Relaxed structures: P63mc CdBr2(0001) [4H polytype] on Fd-3m Si(110)

6 cells of CdBr2(0001) on 4 of Si(110), with [11-20] along [1-10]; the film is strained by +4.8% and −3.8% in the plane and −0.1% along its normal. The learned potential PET-MAD placed the film on the substrate, for up to three pairs of terminations. DFT then relaxed up to 6 Å on each side of the interface, with the rest of the substrate held and the rest of the film rigid, and the same atoms of each slab alone.

The interface (48 Br, 24 Cd, 8 H and 96 Si atoms), relaxed in r2SCAN+rVV10:
176
Lattice="3.8403 0 0 0 21.724 0 0 0 61.44" pbc="T T F"
H 0.008 2.223 6.959
H 1.932 4.58 6.959
H 0.008 7.654 6.959
H 1.932 10.011 6.959
H 0.008 13.085 6.959
H 1.932 15.442 6.959
H 0.008 18.516 6.959
H 1.932 20.873 6.959
Si 1.927 0.02 8.175
Si 0.008 1.355 8.176
Si 1.927 5.451 8.175
Si 0.008 6.786 8.176
Si 1.927 10.882 8.175
Si 0.008 12.217 8.176
Si 1.927 16.313 8.175
Si 0.008 17.648 8.176
Si 0.006 2.723 10.075
Si 1.927 4.077 10.074
Si 0.006 8.154 10.075
Si 1.927 9.508 10.074
Si 0.006 13.585 10.075
Si 1.927 14.939 10.074
Si 0.006 19.016 10.075
Si 1.927 20.37 10.074
Si 1.922 0.004 11.989
Si 0.004 1.359 11.988
Si 1.922 5.435 11.989
Si 0.004 6.79 11.988
Si 1.922 10.866 11.989
Si 0.004 12.221 11.988
Si 1.922 16.297 11.989
Si 0.004 17.652 11.988
Si 0 2.715 13.902
Si 1.92 4.073 13.902
Si 0 8.146 13.902
Si 1.92 9.504 13.902
Si 0 13.578 13.902
Si 1.92 14.935 13.902
Si 0 19.009 13.902
Si 1.92 20.366 13.902
Si 1.92 0 15.823
Si 0 1.358 15.823
Si 1.92 5.431 15.823
Si 0 6.789 15.823
Si 1.92 10.862 15.823
Si 0 12.22 15.823
Si 1.92 16.293 15.823
Si 0 17.651 15.823
Si 0 2.715 17.743
Si 1.92 4.073 17.743
Si 0 8.146 17.743
Si 1.92 9.504 17.743
Si 0 13.578 17.743
Si 1.92 14.935 17.743
Si 0 19.009 17.743
Si 1.92 20.366 17.743
Si 1.92 0 19.663
Si 0 1.358 19.663
Si 1.92 5.431 19.663
Si 0 6.789 19.663
Si 1.92 10.862 19.663
Si 0 12.22 19.663
Si 1.92 16.293 19.663
Si 0 17.651 19.663
Si 0 2.715 21.583
Si 1.92 4.073 21.583
Si 0 8.146 21.583
Si 1.92 9.504 21.583
Si 0 13.578 21.583
Si 1.92 14.935 21.583
Si 0 19.009 21.583
Si 1.92 20.366 21.583
Si 1.92 0 23.503
Si 0 1.358 23.503
Si 1.92 5.431 23.503
Si 0 6.789 23.503
Si 1.92 10.862 23.503
Si 0 12.22 23.503
Si 1.92 16.293 23.503
Si 0 17.651 23.503
Si 3.813 2.694 25.442
Si 1.887 4.06 25.427
Si 3.809 8.162 25.422
Si 1.895 9.526 25.438
Si 0.025 13.555 25.44
Si 1.951 14.92 25.425
Si 0.03 19.02 25.425
Si 1.944 20.385 25.44
Si 0 1.361 27.381
Si 1.835 5.456 27.363
Si 3.754 6.78 27.361
Si 1.924 10.849 27.383
Si 3.837 12.224 27.381
Si 2.004 16.306 27.363
Si 0.084 17.631 27.363
Si 1.914 21.712 27.383
Si 1.774 3.618 28.76
Si 3.664 8.613 28.768
Si 2.076 14.467 28.763
Si 0.158 19.466 28.768
Si 3.71 2.5 29.459
Si 1.762 9.731 29.476
Si 0.139 13.349 29.469
Si 2.062 20.585 29.471
Br 0.875 0.619 32.593
Br 2.749 4.273 32.572
Br 0.852 7.842 32.561
Br 2.848 11.493 32.602
Br 0.972 15.137 32.59
Br 2.87 18.698 32.573
Cd 2.794 1.83 34.132
Cd 2.794 9.095 34.115
Cd 0.928 12.696 34.146
Cd 0.927 19.956 34.123
Cd 0.845 5.464 34.153
Cd 2.876 16.33 34.171
Br 0.867 3.063 35.682
Br 2.777 6.697 35.688
Br 0.893 10.278 35.694
Br 2.854 13.927 35.697
Br 0.944 17.565 35.705
Br 2.829 21.147 35.696
Br 0.904 0.775 38.826
Br 2.824 4.396 38.826
Br 0.904 8.017 38.826
Br 2.824 11.637 38.826
Br 0.904 15.258 38.826
Br 2.824 18.879 38.826
Cd 0.902 3.187 40.391
Cd 2.822 6.808 40.391
Cd 0.902 10.429 40.391
Cd 2.822 14.049 40.391
Cd 0.902 17.67 40.391
Cd 2.822 21.291 40.391
Br 2.823 1.986 41.959
Br 0.903 5.607 41.959
Br 2.823 9.228 41.959
Br 0.903 12.848 41.959
Br 2.823 16.469 41.959
Br 0.903 20.09 41.959
Br 0.902 0.756 45.132
Br 2.822 4.377 45.132
Br 0.902 7.997 45.132
Br 2.822 11.618 45.132
Br 0.902 15.239 45.132
Br 2.822 18.859 45.132
Cd 2.823 1.963 46.695
Cd 0.903 5.584 46.695
Cd 2.823 9.205 46.695
Cd 0.903 12.825 46.695
Cd 2.823 16.446 46.695
Cd 0.903 20.067 46.695
Br 0.902 3.165 48.259
Br 2.822 6.786 48.259
Br 0.902 10.407 48.259
Br 2.822 14.027 48.259
Br 0.902 17.648 48.259
Br 2.822 21.269 48.259
Br 0.904 0.876 51.389
Br 2.824 4.497 51.389
Br 0.904 8.118 51.389
Br 2.824 11.738 51.389
Br 0.904 15.359 51.389
Br 2.824 18.98 51.389
Cd 0.903 3.287 52.944
Cd 2.823 6.907 52.944
Cd 0.903 10.528 52.944
Cd 2.823 14.149 52.944
Cd 0.903 17.77 52.944
Cd 2.823 21.39 52.944
Br 2.822 2.078 54.502
Br 0.902 5.698 54.502
Br 2.822 9.319 54.502
Br 0.902 12.94 54.502
Br 2.822 16.56 54.502
Br 0.902 20.181 54.502

The strained slab of P63mc CdBr2(0001) [4H polytype] alone (48 Br and 24 Cd atoms), relaxed in r2SCAN+rVV10:
72
Lattice="3.8403 0 0 0 21.724 0 0 0 35.84" pbc="T T F"
Br 0.905 0.659 6.956
Br 2.826 4.278 6.955
Br 0.904 7.9 6.957
Br 2.824 11.521 6.958
Br 0.905 15.141 6.954
Br 2.822 18.76 6.956
Cd 2.826 1.866 8.515
Cd 0.907 5.487 8.513
Cd 2.825 9.11 8.514
Cd 0.905 12.731 8.516
Cd 2.826 16.349 8.514
Cd 0.903 19.971 8.513
Br 0.907 3.074 10.066
Br 2.829 6.695 10.065
Br 0.907 10.316 10.067
Br 2.826 13.936 10.07
Br 0.907 17.558 10.067
Br 2.824 21.176 10.068
Br 0.912 0.779 13.21
Br 2.832 4.4 13.21
Br 0.912 8.02 13.21
Br 2.832 11.641 13.21
Br 0.912 15.262 13.21
Br 2.832 18.882 13.21
Cd 0.91 3.191 14.774
Cd 2.831 6.812 14.774
Cd 0.91 10.432 14.774
Cd 2.831 14.053 14.774
Cd 0.91 17.674 14.774
Cd 2.831 21.294 14.774
Br 2.831 1.99 16.342
Br 0.911 5.61 16.342
Br 2.831 9.231 16.342
Br 0.911 12.852 16.342
Br 2.831 16.473 16.342
Br 0.911 20.093 16.342
Br 0.91 0.76 19.515
Br 2.831 4.38 19.515
Br 0.91 8.001 19.515
Br 2.831 11.622 19.515
Br 0.91 15.242 19.515
Br 2.831 18.863 19.515
Cd 2.832 1.967 21.079
Cd 0.911 5.588 21.079
Cd 2.832 9.208 21.079
Cd 0.911 12.829 21.079
Cd 2.832 16.45 21.079
Cd 0.911 20.07 21.079
Br 0.91 3.169 22.643
Br 2.831 6.79 22.643
Br 0.91 10.41 22.643
Br 2.831 14.031 22.643
Br 0.91 17.651 22.643
Br 2.831 21.272 22.643
Br 0.912 0.88 25.772
Br 2.832 4.5 25.772
Br 0.912 8.121 25.772
Br 2.832 11.742 25.772
Br 0.912 15.362 25.772
Br 2.832 18.983 25.772
Cd 0.911 3.29 27.327
Cd 2.832 6.911 27.327
Cd 0.911 10.532 27.327
Cd 2.832 14.152 27.327
Cd 0.911 17.773 27.327
Cd 2.832 21.394 27.327
Br 2.831 2.081 28.886
Br 0.91 5.702 28.886
Br 2.831 9.322 28.886
Br 0.91 12.943 28.886
Br 2.831 16.564 28.886
Br 0.91 20.184 28.886
